Relaxed structures from a DFT study of one Pd atom on free-standing monolayer h-BN with a single B vacancy, at 4% biaxial tension

They can include metastable forms and reference structures, such as a clean host or a free molecule. Learned potentials proposed many of the starting structures, and made any amorphous part.

A slab (B35N36Pd, net moment 1 μB), relaxed in r2SCAN+rVV10:
72
Lattice="15.5963 0 0 -7.7981 13.5068 0 0 0 14" pbc="T T F"
B 5.226 0.006 6.473
B 7.796 0.002 6.468
N 2.622 1.523 6.546
N 5.213 1.507 6.485
N 7.801 1.502 6.475
N 10.392 1.499 6.485
N 12.997 1.499 6.546
B 11.698 2.249 6.504
B -1.308 2.323 6.548
B 3.916 2.265 6.502
B 6.508 2.256 6.479
B 9.1 2.252 6.479
N -1.313 3.812 6.474
N 1.328 3.829 6.472
N 3.912 3.767 6.483
N 6.506 3.753 6.48
N 9.1 3.751 6.481
N 11.696 3.756 6.485
B -2.611 4.529 6.471
B 0.004 4.545 6.47
B 2.621 4.541 6.47
B 5.208 4.506 6.478
B 7.803 4.5 6.48
B 10.398 4.5 6.479
N -2.606 6.02 6.465
N -0.002 6.031 6.463
N 2.605 6.025 6.466
N 5.201 6.002 6.474
N 7.8 5.996 6.479
N 10.398 6 6.473
B 6.5 6.744 6.477
B 9.098 6.744 6.477
B -1.305 6.768 6.462
B 1.299 6.768 6.463
B 3.899 6.753 6.468
B 11.694 6.753 6.467
N -3.895 8.247 6.465
N 3.882 8.237 6.465
N 6.492 8.236 6.481
N 9.099 8.24 6.483
N -1.304 8.261 6.463
N 1.289 8.258 6.463
B -2.599 9.002 6.463
B -0.007 9.007 6.462
B 2.585 8.996 6.462
B 5.174 8.966 6.468
B 7.794 8.985 6.499
B 10.405 8.979 6.471
N 5.143 10.44 6.469
N -5.173 10.47 6.478
N -2.592 10.5 6.465
N -0.009 10.504 6.463
N 2.571 10.491 6.462
N 7.789 10.478 6.543
B -3.88 11.245 6.474
B 3.861 11.229 6.467
B 6.427 11.177 6.547
B -1.298 11.255 6.464
B 1.283 11.251 6.462
N 3.835 12.736 6.472
N -3.853 12.752 6.479
N -1.291 12.756 6.467
N 1.28 12.752 6.465
B 2.567 13.502 6.47
B 5.128 13.474 6.546
B 2.67 0.009 6.556
B 1.336 2.349 6.551
B 9.124 11.194 6.553
N 0.03 1.767 6.663
N -6.305 12.648 6.676
N 6.276 12.597 6.657
Pd -7.782 13.5 7.538

A slab (B35N36Pd, net moment 1 μB), relaxed in r2SCAN+rVV10:
72
Lattice="15.5963 0 0 -7.7981 13.5068 0 0 0 14" pbc="T T F"
B 7.798 0.002 6.466
B 10.37 0.006 6.472
N 5.2 1.499 6.486
N 7.793 1.501 6.472
N 10.382 1.506 6.483
N 12.975 1.522 6.546
B 3.895 2.25 6.507
B 6.494 2.251 6.478
B 9.087 2.255 6.476
B 11.68 2.264 6.5
N 6.494 3.75 6.479
N -1.33 3.831 6.469
N 1.311 3.816 6.474
N 3.898 3.756 6.486
N 9.089 3.752 6.476
N 11.683 3.766 6.478
B -2.623 4.542 6.464
B -0.006 4.548 6.467
B 2.609 4.531 6.47
B 5.196 4.499 6.478
B 7.791 4.499 6.476
B 10.387 4.505 6.472
N -2.608 6.026 6.458
N -0.001 6.033 6.457
N 2.603 6.021 6.462
N 5.196 5.999 6.472
N 7.794 5.995 6.476
N 10.393 6.001 6.467
B 6.496 6.743 6.476
B 9.094 6.743 6.473
B -1.302 6.769 6.456
B 1.302 6.769 6.458
B 3.9 6.754 6.466
B 11.694 6.753 6.461
N -3.885 8.238 6.459
N 3.892 8.246 6.464
N 6.494 8.238 6.483
N 9.102 8.235 6.478
N -1.293 8.26 6.456
N 1.301 8.262 6.459
B -2.589 8.997 6.457
B 0.004 9.008 6.457
B 2.597 9.003 6.461
B 5.189 8.978 6.472
B 7.8 8.982 6.5
B 10.418 8.965 6.465
N -5.148 10.441 6.47
N -2.576 10.492 6.458
N 0.006 10.505 6.459
N 2.59 10.501 6.464
N 5.17 10.467 6.481
N 7.804 10.474 6.547
B -3.866 11.23 6.468
B 3.878 11.244 6.476
B -1.287 11.252 6.459
B 1.296 11.256 6.462
N -3.842 12.736 6.476
N -1.284 12.752 6.463
N 1.289 12.756 6.465
N 3.853 12.751 6.481
B -2.572 13.503 6.471
B 12.928 0.008 6.557
N 2.595 1.5 6.552
B 1.304 2.328 6.552
B -1.335 2.352 6.551
B -6.433 11.174 6.553
B 6.47 11.19 6.557
B -5.135 13.477 6.553
N -0.03 1.773 6.667
N -6.285 12.596 6.668
N 6.306 12.643 6.679
Pd 7.782 13.495 7.544
